Relaxed structures from a DFT study of C at the (11-23)[1-100] symmetric tilt grain boundary in hcp Ru

They can include metastable forms and reference structures, such as a clean host or a free molecule. Learned potentials proposed many of the starting structures, and made any amorphous part.

A slab (1 C and 156 Ru atoms, net moment 1.6 μB), relaxed in r2SCAN with the first 21 atoms held:
157
Lattice="7.0255 -5.8839 0 7.0255 5.8839 0 0 0 37.92" pbc="T T F"
Ru 7.97 -4.627 17.519
Ru 5.629 1.257 17.519
Ru 10.313 1.257 17.519
Ru 7.13 -2.144 17.993
Ru 4.789 3.74 17.993
Ru 9.473 3.74 17.993
Ru 3.472 0.247 18.628
Ru 8.156 0.247 18.628
Ru 12.84 0.247 18.628
Ru 4.683 -3.158 19.201
Ru 9.366 -3.158 19.201
Ru 7.024 2.726 19.201
Ru 1.205 0.25 19.782
Ru 5.889 0.25 19.782
Ru 10.573 0.25 19.782
Ru 6.915 -2.14 20.409
Ru 4.573 3.744 20.409
Ru 9.257 3.744 20.409
Ru 6.074 -4.626 20.891
Ru 3.732 1.258 20.891
Ru 8.415 1.258 20.891
C 3.95 1.371 6.281
Ru 7.188 -2.773 6.492
Ru 4.813 3.135 6.474
Ru 9.552 3.117 6.484
Ru 3.288 -0.354 6.86
Ru 7.952 -0.303 6.944
Ru 12.664 -0.259 6.922
Ru 9.489 -3.674 7.335
Ru 4.858 -3.681 7.365
Ru 7.243 2.211 7.374
Ru 5.624 -1.243 7.798
Ru 10.288 -1.184 7.768
Ru 7.951 4.683 7.771
Ru 4.916 1.248 8.235
Ru 7.223 -4.61 8.285
Ru 9.547 1.264 8.263
Ru 3.313 -2.175 8.801
Ru 7.968 -2.129 8.802
Ru 5.659 3.743 8.785
Ru 2.505 0.321 9.244
Ru 11.867 0.323 9.247
Ru 7.173 0.338 9.258
Ru 10.322 -3.07 9.749
Ru 7.975 2.819 9.742
Ru 5.635 -3.073 9.752
Ru 4.857 -0.604 10.241
Ru 9.554 -0.608 10.239
Ru 7.207 5.283 10.235
Ru 7.98 -4.016 10.747
Ru 5.626 1.873 10.741
Ru 10.313 1.868 10.749
Ru 2.511 -1.54 11.228
Ru 7.194 -1.544 11.234
Ru 11.879 -1.546 11.222
Ru 3.296 0.929 11.692
Ru 7.983 0.929 11.7
Ru 12.665 0.924 11.703
Ru 4.854 -2.478 12.203
Ru 9.54 -2.471 12.203
Ru 7.195 3.407 12.199
Ru 0.956 0.011 12.697
Ru 5.637 0.013 12.694
Ru 10.322 0.014 12.697
Ru 7.194 -3.401 13.186
Ru 4.851 2.485 13.188
Ru 9.533 2.484 13.19
Ru 3.294 -0.925 13.671
Ru 7.978 -0.927 13.672
Ru 12.661 -0.923 13.672
Ru 2.52 1.546 14.16
Ru 7.203 1.546 14.161
Ru 11.886 1.546 14.163
Ru 5.64 -1.873 14.659
Ru 10.322 -1.874 14.659
Ru 7.979 4.012 14.66
Ru 7.188 -5.272 15.128
Ru 4.847 0.611 15.125
Ru 9.531 0.613 15.128
Ru 7.988 -2.78 15.607
Ru 5.645 3.104 15.607
Ru 10.33 3.104 15.607
Ru 2.513 -0.328 16.121
Ru 7.196 -0.327 16.122
Ru 11.88 -0.328 16.122
Ru 5.647 -3.752 16.642
Ru 3.305 2.132 16.641
Ru 7.99 2.131 16.642
Ru 4.848 -1.286 17.169
Ru 9.532 -1.286 17.171
Ru 7.19 4.598 17.169
Ru 4.514 -1.284 21.236
Ru 9.197 -1.284 21.236
Ru 6.855 4.6 21.236
Ru 8.397 -3.751 21.764
Ru 6.054 2.133 21.764
Ru 10.738 2.133 21.764
Ru 2.165 -0.325 22.285
Ru 6.849 -0.325 22.285
Ru 11.532 -0.325 22.285
Ru 6.06 -2.779 22.797
Ru 3.719 3.105 22.797
Ru 8.402 3.105 22.797
Ru 6.857 -5.274 23.284
Ru 4.515 0.61 23.284
Ru 9.198 0.61 23.284
Ru 3.724 -1.869 23.748
Ru 8.408 -1.869 23.748
Ru 6.066 4.015 23.748
Ru 2.16 1.55 24.238
Ru 6.844 1.55 24.238
Ru 11.527 1.55 24.238
Ru 1.384 -0.917 24.731
Ru 6.068 -0.917 24.731
Ru 10.752 -0.917 24.731
Ru 6.853 -3.392 25.218
Ru 4.511 2.492 25.218
Ru 9.194 2.492 25.218
Ru 3.724 0.007 25.717
Ru 8.407 0.007 25.717
Ru 13.091 0.007 25.717
Ru 4.51 -2.477 26.213
Ru 9.194 -2.477 26.213
Ru 6.852 3.407 26.213
Ru 1.381 0.932 26.687
Ru 6.065 0.932 26.687
Ru 10.748 0.932 26.687
Ru 2.16 -1.534 27.176
Ru 6.843 -1.534 27.176
Ru 11.527 -1.534 27.176
Ru 6.079 -4.006 27.674
Ru 3.737 1.878 27.674
Ru 8.421 1.878 27.674
Ru 4.506 -0.597 28.173
Ru 9.189 -0.597 28.173
Ru 6.848 5.287 28.173
Ru 3.713 -3.075 28.661
Ru 8.397 -3.075 28.661
Ru 6.055 2.809 28.661
Ru 2.178 0.325 29.123
Ru 6.861 0.325 29.123
Ru 11.545 0.325 29.123
Ru 6.091 -2.137 29.664
Ru 10.775 -2.137 29.664
Ru 8.433 3.747 29.664
Ru 6.817 -4.616 30.136
Ru 4.475 1.268 30.136
Ru 9.159 1.268 30.136
Ru 3.74 -1.195 30.556
Ru 8.424 -1.195 30.556
Ru 6.082 4.689 30.556
Ru 4.489 -3.706 30.973
Ru 9.173 -3.706 30.973
Ru 6.831 2.178 30.973
Ru 1.385 -0.274 31.426
Ru 6.068 -0.274 31.426
Ru 10.752 -0.274 31.426

A slab (1 C and 156 Ru atoms, net moment 2.2 μB), relaxed in r2SCAN with the first 21 atoms held:
157
Lattice="7.0255 -5.8839 0 7.0255 5.8839 0 0 0 37.92" pbc="T T F"
Ru 7.97 -4.627 17.519
Ru 5.629 1.257 17.519
Ru 10.313 1.257 17.519
Ru 7.13 -2.144 17.993
Ru 4.789 3.74 17.993
Ru 9.473 3.74 17.993
Ru 3.472 0.247 18.628
Ru 8.156 0.247 18.628
Ru 12.84 0.247 18.628
Ru 4.683 -3.158 19.201
Ru 9.366 -3.158 19.201
Ru 7.024 2.726 19.201
Ru 1.205 0.25 19.782
Ru 5.889 0.25 19.782
Ru 10.573 0.25 19.782
Ru 6.915 -2.14 20.409
Ru 4.573 3.744 20.409
Ru 9.257 3.744 20.409
Ru 6.074 -4.626 20.891
Ru 3.732 1.258 20.891
Ru 8.415 1.258 20.891
Ru 7.197 -2.757 6.491
Ru 4.855 3.127 6.491
Ru 9.539 3.127 6.491
Ru 3.278 -0.302 6.943
Ru 7.962 -0.302 6.943
Ru 12.645 -0.302 6.943
Ru 4.871 -3.678 7.36
Ru 9.555 -3.678 7.36
Ru 7.213 2.206 7.36
Ru 5.604 -1.213 7.781
Ru 10.288 -1.213 7.781
Ru 7.946 4.671 7.781
Ru 7.22 -4.616 8.257
Ru 4.878 1.268 8.257
Ru 9.561 1.268 8.257
Ru 3.307 -2.157 8.791
Ru 7.991 -2.157 8.791
Ru 5.649 3.727 8.791
Ru 2.5 0.327 9.254
Ru 7.184 0.327 9.254
Ru 11.867 0.327 9.254
Ru 5.635 -3.075 9.743
Ru 10.319 -3.075 9.743
Ru 7.977 2.809 9.743
Ru 4.867 -0.603 10.242
Ru 9.55 -0.603 10.242
Ru 7.209 5.281 10.242
Ru 7.973 -4.014 10.745
Ru 5.631 1.87 10.745
Ru 10.315 1.87 10.745
Ru 2.511 -1.544 11.229
Ru 7.195 -1.544 11.229
Ru 11.878 -1.544 11.229
Ru 3.299 0.928 11.701
Ru 7.982 0.928 11.701
Ru 12.666 0.928 11.701
Ru 4.856 -2.476 12.199
Ru 9.539 -2.476 12.199
Ru 7.197 3.408 12.199
Ru 0.956 0.012 12.697
Ru 5.64 0.012 12.697
Ru 10.324 0.012 12.697
Ru 7.192 -3.4 13.188
Ru 4.851 2.484 13.188
Ru 9.534 2.484 13.188
Ru 3.294 -0.926 13.672
Ru 7.978 -0.926 13.672
Ru 12.661 -0.926 13.672
Ru 2.52 1.545 14.162
Ru 7.204 1.545 14.162
Ru 11.887 1.545 14.162
Ru 5.639 -1.873 14.659
Ru 10.322 -1.873 14.659
Ru 7.981 4.011 14.659
Ru 7.189 -5.273 15.127
Ru 4.847 0.611 15.127
Ru 9.531 0.611 15.127
Ru 7.988 -2.779 15.607
Ru 5.646 3.104 15.607
Ru 10.33 3.105 15.607
Ru 2.513 -0.327 16.122
Ru 7.196 -0.327 16.122
Ru 11.88 -0.327 16.122
Ru 5.647 -3.753 16.642
Ru 3.305 2.131 16.642
Ru 7.989 2.131 16.642
Ru 4.848 -1.285 17.17
Ru 9.532 -1.285 17.17
Ru 7.19 4.598 17.17
Ru 4.514 -1.286 21.237
Ru 9.197 -1.284 21.235
Ru 6.855 4.6 21.236
Ru 8.396 -3.752 21.765
Ru 6.055 2.132 21.765
Ru 10.738 2.131 21.764
Ru 2.166 -0.326 22.287
Ru 6.849 -0.325 22.284
Ru 11.532 -0.324 22.284
Ru 6.06 -2.778 22.797
Ru 3.717 3.105 22.796
Ru 8.401 3.105 22.797
Ru 6.857 -5.274 23.285
Ru 4.513 0.611 23.284
Ru 9.198 0.612 23.282
Ru 3.726 -1.867 23.747
Ru 8.407 -1.869 23.746
Ru 6.064 4.016 23.746
Ru 2.159 1.549 24.24
Ru 6.844 1.551 24.241
Ru 11.527 1.551 24.236
Ru 1.385 -0.917 24.735
Ru 6.068 -0.917 24.732
Ru 10.749 -0.919 24.729
Ru 6.852 -3.392 25.22
Ru 4.509 2.493 25.216
Ru 9.195 2.492 25.216
Ru 3.723 0.006 25.718
Ru 8.406 0.005 25.714
Ru 13.09 0.008 25.718
Ru 4.511 -2.476 26.214
Ru 9.193 -2.48 26.214
Ru 6.853 3.409 26.21
Ru 1.383 0.929 26.695
Ru 6.063 0.933 26.686
Ru 10.748 0.933 26.681
Ru 2.163 -1.539 27.184
Ru 6.842 -1.534 27.18
Ru 11.524 -1.536 27.173
Ru 6.077 -4.004 27.681
Ru 3.73 1.876 27.672
Ru 8.415 1.873 27.67
Ru 4.501 -0.589 28.171
Ru 9.192 -0.6 28.166
Ru 6.854 5.294 28.179
Ru 8.394 -3.067 28.644
Ru 6.067 2.827 28.649
Ru 3.715 -3.08 28.66
Ru 2.163 0.32 29.119
Ru 6.851 0.34 29.131
Ru 11.534 0.325 29.109
Ru 6.075 -2.12 29.648
Ru 10.781 -2.127 29.644
Ru 8.435 3.739 29.661
Ru 9.163 1.272 30.13
Ru 6.818 -4.598 30.161
Ru 4.513 1.282 30.179
Ru 3.78 -1.23 30.602
Ru 8.403 -1.184 30.572
Ru 6.044 4.689 30.551
Ru 4.496 -3.73 30.977
Ru 9.166 -3.672 31.002
Ru 6.857 2.193 30.974
Ru 10.741 -0.285 31.417
Ru 1.325 -0.312 31.467
Ru 6.189 -0.286 31.463
C 3.148 0.48 31.471

A slab (1 C and 155 Ru atoms, net moment 1.3 μB), relaxed in r2SCAN with the first 21 atoms held:
156
Lattice="7.0255 -5.8839 0 7.0255 5.8839 0 0 0 37.92" pbc="T T F"
Ru 7.97 -4.627 17.519
Ru 5.629 1.257 17.519
Ru 10.313 1.257 17.519
Ru 7.13 -2.144 17.993
Ru 4.789 3.74 17.993
Ru 9.473 3.74 17.993
Ru 3.472 0.247 18.628
Ru 8.156 0.247 18.628
Ru 12.84 0.247 18.628
Ru 4.683 -3.158 19.201
Ru 9.366 -3.158 19.201
Ru 7.024 2.726 19.201
Ru 1.205 0.25 19.782
Ru 5.889 0.25 19.782
Ru 10.573 0.25 19.782
Ru 6.915 -2.14 20.409
Ru 4.573 3.744 20.409
Ru 9.257 3.744 20.409
Ru 6.074 -4.626 20.891
Ru 3.732 1.258 20.891
Ru 8.415 1.258 20.891
Ru 7.197 -2.757 6.491
Ru 4.855 3.127 6.491
Ru 9.539 3.127 6.491
Ru 3.278 -0.302 6.943
Ru 7.962 -0.302 6.943
Ru 12.645 -0.302 6.943
Ru 4.871 -3.678 7.36
Ru 9.554 -3.678 7.36
Ru 7.213 2.206 7.36
Ru 5.604 -1.213 7.781
Ru 10.288 -1.213 7.781
Ru 7.946 4.671 7.781
Ru 7.219 -4.616 8.257
Ru 4.878 1.268 8.257
Ru 9.561 1.268 8.257
Ru 3.307 -2.157 8.791
Ru 7.99 -2.156 8.791
Ru 5.649 3.727 8.791
Ru 2.5 0.327 9.254
Ru 7.184 0.327 9.254
Ru 11.867 0.327 9.254
Ru 5.635 -3.075 9.743
Ru 10.319 -3.075 9.743
Ru 7.977 2.809 9.743
Ru 4.867 -0.603 10.242
Ru 9.55 -0.603 10.242
Ru 7.208 5.281 10.242
Ru 7.973 -4.014 10.745
Ru 5.631 1.87 10.745
Ru 10.315 1.87 10.745
Ru 2.511 -1.544 11.229
Ru 7.194 -1.544 11.229
Ru 11.878 -1.544 11.229
Ru 3.299 0.928 11.702
Ru 7.982 0.928 11.701
Ru 12.666 0.928 11.701
Ru 4.856 -2.476 12.199
Ru 9.539 -2.476 12.199
Ru 7.197 3.408 12.199
Ru 0.956 0.012 12.697
Ru 5.64 0.013 12.698
Ru 10.323 0.012 12.697
Ru 7.192 -3.4 13.188
Ru 4.85 2.484 13.188
Ru 9.534 2.484 13.188
Ru 3.294 -0.926 13.672
Ru 7.977 -0.926 13.672
Ru 12.661 -0.926 13.672
Ru 2.52 1.545 14.162
Ru 7.204 1.546 14.162
Ru 11.887 1.545 14.162
Ru 5.639 -1.873 14.659
Ru 10.322 -1.873 14.659
Ru 7.98 4.011 14.659
Ru 7.189 -5.273 15.127
Ru 4.847 0.611 15.127
Ru 9.531 0.611 15.127
Ru 7.988 -2.779 15.607
Ru 5.646 3.104 15.607
Ru 10.33 3.104 15.607
Ru 2.513 -0.327 16.122
Ru 7.196 -0.327 16.122
Ru 11.88 -0.327 16.122
Ru 5.647 -3.753 16.641
Ru 3.305 2.131 16.642
Ru 7.989 2.132 16.642
Ru 4.848 -1.286 17.17
Ru 9.532 -1.285 17.171
Ru 7.19 4.598 17.17
Ru 4.513 -1.283 21.235
Ru 9.198 -1.285 21.238
Ru 6.855 4.598 21.233
Ru 8.396 -3.751 21.765
Ru 6.055 2.134 21.766
Ru 10.739 2.132 21.763
Ru 2.164 -0.323 22.284
Ru 6.85 -0.325 22.283
Ru 11.532 -0.327 22.283
Ru 6.06 -2.782 22.802
Ru 3.719 3.104 22.8
Ru 8.4 3.107 22.794
Ru 6.854 -5.266 23.283
Ru 4.516 0.61 23.285
Ru 9.198 0.609 23.281
Ru 3.723 -1.865 23.745
Ru 8.41 -1.869 23.748
Ru 6.064 4.019 23.743
Ru 2.159 1.55 24.241
Ru 6.845 1.549 24.239
Ru 11.526 1.556 24.237
Ru 1.38 -0.917 24.727
Ru 6.069 -0.915 24.732
Ru 10.752 -0.918 24.732
Ru 6.851 -3.389 25.222
Ru 4.51 2.482 25.228
Ru 9.197 2.488 25.212
Ru 3.72 0.005 25.713
Ru 8.406 0.003 25.715
Ru 13.086 0.004 25.721
Ru 4.512 -2.48 26.202
Ru 9.189 -2.481 26.211
Ru 6.845 3.413 26.206
Ru 1.383 0.932 26.697
Ru 6.068 0.934 26.695
Ru 10.751 0.932 26.686
Ru 2.158 -1.542 27.167
Ru 6.848 -1.529 27.186
Ru 11.528 -1.526 27.186
Ru 6.073 -3.991 27.696
Ru 3.726 1.88 27.678
Ru 8.401 1.865 27.657
Ru 4.501 -0.573 28.163
Ru 9.198 -0.594 28.154
Ru 6.846 5.294 28.166
Ru 3.717 -3.062 28.632
Ru 8.411 -3.079 28.648
Ru 6.064 2.808 28.646
Ru 2.167 0.324 29.136
Ru 11.547 0.327 29.139
Ru 6.82 0.355 29.155
Ru 8.439 3.745 29.636
Ru 6.058 -2.127 29.688
Ru 10.753 -2.142 29.689
Ru 4.52 1.274 30.058
Ru 9.183 1.291 30.109
Ru 6.799 -4.643 30.202
Ru 3.68 -1.231 30.536
Ru 6.072 4.652 30.547
Ru 8.488 -1.171 30.564
Ru 6.88 2.2 30.949
Ru 9.172 -3.781 31.034
Ru 4.396 -3.679 30.963
C 7.44 -2.836 30.959
Ru 1.399 -0.374 31.448
Ru 10.76 -0.269 31.446

A slab (1 C and 155 Ru atoms, net moment 0.1 μB), relaxed in r2SCAN with the first 21 atoms held:
156
Lattice="7.0255 -5.8839 0 7.0255 5.8839 0 0 0 37.92" pbc="T T F"
Ru 7.97 -4.627 17.519
Ru 5.629 1.257 17.519
Ru 10.313 1.257 17.519
Ru 7.13 -2.144 17.993
Ru 4.789 3.74 17.993
Ru 9.473 3.74 17.993
Ru 3.472 0.247 18.628
Ru 8.156 0.247 18.628
Ru 12.84 0.247 18.628
Ru 4.683 -3.158 19.201
Ru 9.366 -3.158 19.201
Ru 7.024 2.726 19.201
Ru 1.205 0.25 19.782
Ru 5.889 0.25 19.782
Ru 10.573 0.25 19.782
Ru 6.915 -2.14 20.409
Ru 4.573 3.744 20.409
Ru 9.257 3.744 20.409
Ru 6.074 -4.626 20.891
Ru 3.732 1.258 20.891
Ru 8.415 1.258 20.891
Ru 7.197 -2.757 6.491
Ru 4.855 3.127 6.491
Ru 9.539 3.127 6.491
Ru 3.278 -0.302 6.943
Ru 7.962 -0.302 6.943
Ru 12.645 -0.302 6.943
Ru 4.871 -3.678 7.36
Ru 9.555 -3.678 7.36
Ru 7.213 2.206 7.36
Ru 5.604 -1.213 7.781
Ru 10.288 -1.213 7.781
Ru 7.946 4.671 7.781
Ru 7.22 -4.616 8.257
Ru 4.878 1.268 8.257
Ru 9.561 1.268 8.257
Ru 3.307 -2.157 8.791
Ru 7.991 -2.157 8.791
Ru 5.649 3.727 8.791
Ru 2.5 0.327 9.254
Ru 7.184 0.327 9.254
Ru 11.867 0.327 9.254
Ru 5.635 -3.075 9.743
Ru 10.319 -3.075 9.743
Ru 7.977 2.809 9.743
Ru 4.867 -0.603 10.242
Ru 9.55 -0.603 10.242
Ru 7.208 5.281 10.242
Ru 7.973 -4.014 10.745
Ru 5.631 1.87 10.745
Ru 10.315 1.87 10.745
Ru 2.511 -1.544 11.229
Ru 7.195 -1.544 11.229
Ru 11.878 -1.544 11.229
Ru 3.299 0.928 11.702
Ru 7.982 0.928 11.701
Ru 12.666 0.928 11.701
Ru 4.856 -2.476 12.199
Ru 9.539 -2.476 12.199
Ru 7.197 3.408 12.199
Ru 0.956 0.012 12.697
Ru 5.64 0.012 12.698
Ru 10.324 0.012 12.697
Ru 7.192 -3.4 13.188
Ru 4.851 2.484 13.188
Ru 9.534 2.484 13.188
Ru 3.294 -0.926 13.672
Ru 7.978 -0.926 13.672
Ru 12.661 -0.926 13.672
Ru 2.52 1.545 14.162
Ru 7.204 1.545 14.162
Ru 11.887 1.545 14.162
Ru 5.639 -1.873 14.659
Ru 10.322 -1.873 14.659
Ru 7.981 4.011 14.659
Ru 7.189 -5.273 15.127
Ru 4.847 0.611 15.127
Ru 9.531 0.611 15.127
Ru 7.988 -2.779 15.607
Ru 5.646 3.104 15.607
Ru 10.33 3.105 15.607
Ru 2.513 -0.327 16.122
Ru 7.196 -0.327 16.122
Ru 11.88 -0.327 16.122
Ru 5.647 -3.753 16.642
Ru 3.305 2.131 16.642
Ru 7.989 2.131 16.642
Ru 4.848 -1.286 17.171
Ru 9.532 -1.286 17.17
Ru 7.19 4.598 17.171
Ru 4.514 -1.285 21.237
Ru 9.198 -1.285 21.235
Ru 6.855 4.601 21.234
Ru 8.398 -3.749 21.762
Ru 6.055 2.133 21.765
Ru 10.737 2.132 21.764
Ru 2.165 -0.325 22.285
Ru 6.849 -0.325 22.287
Ru 11.532 -0.324 22.283
Ru 6.062 -2.779 22.801
Ru 3.72 3.106 22.798
Ru 8.399 3.104 22.796
Ru 6.856 -5.269 23.281
Ru 4.515 0.609 23.286
Ru 9.198 0.611 23.281
Ru 3.725 -1.865 23.746
Ru 8.408 -1.868 23.747
Ru 6.063 4.016 23.746
Ru 2.161 1.548 24.239
Ru 6.844 1.553 24.237
Ru 11.527 1.553 24.234
Ru 1.381 -0.915 24.728
Ru 6.07 -0.915 24.737
Ru 10.75 -0.922 24.728
Ru 6.853 -3.387 25.224
Ru 4.511 2.481 25.222
Ru 9.196 2.49 25.208
Ru 3.725 0.003 25.724
Ru 8.403 0.002 25.717
Ru 13.09 0.007 25.717
Ru 4.512 -2.477 26.213
Ru 9.191 -2.479 26.21
Ru 6.844 3.409 26.211
Ru 1.384 0.934 26.687
Ru 6.062 0.934 26.697
Ru 10.745 0.936 26.675
Ru 2.162 -1.539 27.169
Ru 6.842 -1.534 27.198
Ru 11.528 -1.533 27.172
Ru 8.418 1.89 27.649
Ru 6.07 -3.997 27.687
Ru 3.739 1.876 27.666
Ru 4.494 -0.605 28.173
Ru 9.182 -0.593 28.172
Ru 6.847 5.299 28.155
Ru 3.702 -3.092 28.64
Ru 8.396 -3.08 28.671
Ru 6.067 2.819 28.669
Ru 2.168 0.328 29.12
Ru 11.54 0.321 29.109
Ru 6.851 0.344 29.19
Ru 10.738 -2.106 29.647
Ru 8.416 3.746 29.626
Ru 6.135 -2.163 29.715
Ru 4.456 1.312 30.119
Ru 9.168 1.268 30.109
Ru 6.807 -4.634 30.155
C 5.412 -0.414 30.426
Ru 8.515 -1.221 30.527
Ru 6.067 4.684 30.547
Ru 3.667 -1.298 30.638
Ru 9.178 -3.737 30.981
Ru 11.493 2.129 30.964
Ru 6.91 2.257 30.993
Ru 1.38 -0.293 31.424
Ru 10.788 -0.272 31.438

A slab (1 C and 156 Ru atoms, net moment 3 μB), relaxed in r2SCAN with the first 21 atoms held:
157
Lattice="7.0255 -5.8839 0 7.0255 5.8839 0 0 0 37.92" pbc="T T F"
Ru 7.97 -4.627 17.519
Ru 5.629 1.257 17.519
Ru 10.313 1.257 17.519
Ru 7.13 -2.144 17.993
Ru 4.789 3.74 17.993
Ru 9.473 3.74 17.993
Ru 3.472 0.247 18.628
Ru 8.156 0.247 18.628
Ru 12.84 0.247 18.628
Ru 4.683 -3.158 19.201
Ru 9.366 -3.158 19.201
Ru 7.024 2.726 19.201
Ru 1.205 0.25 19.782
Ru 5.889 0.25 19.782
Ru 10.573 0.25 19.782
Ru 6.915 -2.14 20.409
Ru 4.573 3.744 20.409
Ru 9.257 3.744 20.409
Ru 6.074 -4.626 20.891
Ru 3.732 1.258 20.891
Ru 8.415 1.258 20.891
Ru 7.197 -2.757 6.491
Ru 4.855 3.127 6.491
Ru 9.539 3.127 6.491
Ru 3.278 -0.302 6.943
Ru 7.962 -0.302 6.943
Ru 12.645 -0.302 6.943
Ru 4.871 -3.678 7.36
Ru 9.554 -3.678 7.36
Ru 7.213 2.206 7.36
Ru 5.604 -1.213 7.781
Ru 10.288 -1.213 7.781
Ru 7.946 4.671 7.781
Ru 7.219 -4.616 8.257
Ru 4.878 1.268 8.257
Ru 9.561 1.268 8.257
Ru 3.307 -2.156 8.791
Ru 7.99 -2.156 8.791
Ru 5.649 3.727 8.791
Ru 2.5 0.327 9.254
Ru 7.184 0.327 9.254
Ru 11.867 0.327 9.254
Ru 5.635 -3.075 9.743
Ru 10.319 -3.075 9.743
Ru 7.977 2.809 9.743
Ru 4.867 -0.603 10.242
Ru 9.55 -0.603 10.242
Ru 7.208 5.281 10.242
Ru 7.973 -4.014 10.745
Ru 5.631 1.87 10.745
Ru 10.315 1.87 10.745
Ru 2.511 -1.544 11.229
Ru 7.194 -1.544 11.229
Ru 11.878 -1.544 11.229
Ru 3.299 0.928 11.701
Ru 7.982 0.928 11.701
Ru 12.666 0.928 11.701
Ru 4.856 -2.476 12.199
Ru 9.539 -2.476 12.199
Ru 7.197 3.408 12.199
Ru 0.956 0.013 12.697
Ru 5.64 0.013 12.697
Ru 10.323 0.012 12.697
Ru 7.192 -3.4 13.188
Ru 4.85 2.484 13.188
Ru 9.534 2.484 13.188
Ru 3.294 -0.926 13.672
Ru 7.977 -0.926 13.672
Ru 12.661 -0.925 13.672
Ru 2.52 1.545 14.162
Ru 7.204 1.545 14.162
Ru 11.887 1.545 14.162
Ru 5.639 -1.873 14.659
Ru 10.322 -1.873 14.659
Ru 7.98 4.011 14.659
Ru 7.189 -5.273 15.127
Ru 4.847 0.611 15.127
Ru 9.531 0.611 15.127
Ru 7.988 -2.779 15.607
Ru 5.646 3.104 15.607
Ru 10.33 3.105 15.607
Ru 2.513 -0.327 16.122
Ru 7.197 -0.327 16.122
Ru 11.88 -0.327 16.122
Ru 5.647 -3.752 16.642
Ru 3.305 2.131 16.642
Ru 7.989 2.132 16.642
Ru 4.848 -1.285 17.17
Ru 9.532 -1.285 17.17
Ru 7.19 4.598 17.17
Ru 4.513 -1.284 21.236
Ru 9.197 -1.285 21.235
Ru 6.856 4.598 21.236
Ru 8.396 -3.753 21.766
Ru 6.054 2.134 21.764
Ru 10.738 2.132 21.763
Ru 2.166 -0.325 22.284
Ru 6.849 -0.325 22.283
Ru 11.533 -0.325 22.284
Ru 6.061 -2.779 22.799
Ru 3.717 3.105 22.798
Ru 8.402 3.107 22.796
Ru 6.855 -5.27 23.285
Ru 4.515 0.61 23.283
Ru 9.199 0.609 23.283
Ru 3.724 -1.868 23.747
Ru 8.408 -1.869 23.748
Ru 6.066 4.016 23.746
Ru 6.845 1.547 24.24
Ru 2.158 1.551 24.241
Ru 11.527 1.551 24.24
Ru 1.383 -0.92 24.729
Ru 6.068 -0.918 24.73
Ru 10.751 -0.918 24.734
Ru 6.851 -3.394 25.22
Ru 4.511 2.493 25.218
Ru 9.196 2.488 25.216
Ru 3.722 0.008 25.709
Ru 8.407 0.006 25.714
Ru 13.087 0.005 25.72
Ru 4.511 -2.478 26.213
Ru 9.191 -2.479 26.216
Ru 6.849 3.408 26.209
Ru 1.379 0.931 26.697
Ru 6.067 0.931 26.69
Ru 10.752 0.932 26.695
Ru 2.163 -1.536 27.167
Ru 6.849 -1.535 27.177
Ru 11.527 -1.534 27.186
Ru 6.076 -4.01 27.686
Ru 3.726 1.88 27.669
Ru 8.414 1.867 27.669
Ru 4.493 -0.574 28.149
Ru 9.189 -0.589 28.16
Ru 6.846 5.284 28.171
Ru 8.415 -3.082 28.643
Ru 3.719 -3.063 28.66
Ru 6.059 2.81 28.65
Ru 2.167 0.313 29.144
Ru 6.849 0.33 29.139
Ru 11.541 0.33 29.145
Ru 8.429 3.75 29.63
Ru 6.07 -2.142 29.685
Ru 10.768 -2.146 29.679
Ru 4.504 1.279 30.119
Ru 9.171 1.299 30.13
Ru 6.809 -4.64 30.198
Ru 3.735 -1.177 30.555
Ru 8.444 -1.187 30.591
Ru 6.076 4.661 30.56
Ru 9.169 -3.777 31.026
C 7.421 -2.853 31.037
Ru 6.837 2.188 30.973
Ru 11.434 2.19 30.994
Ru 10.744 -0.278 31.442
Ru 1.405 -0.397 31.451
Ru 6.018 -0.223 31.46
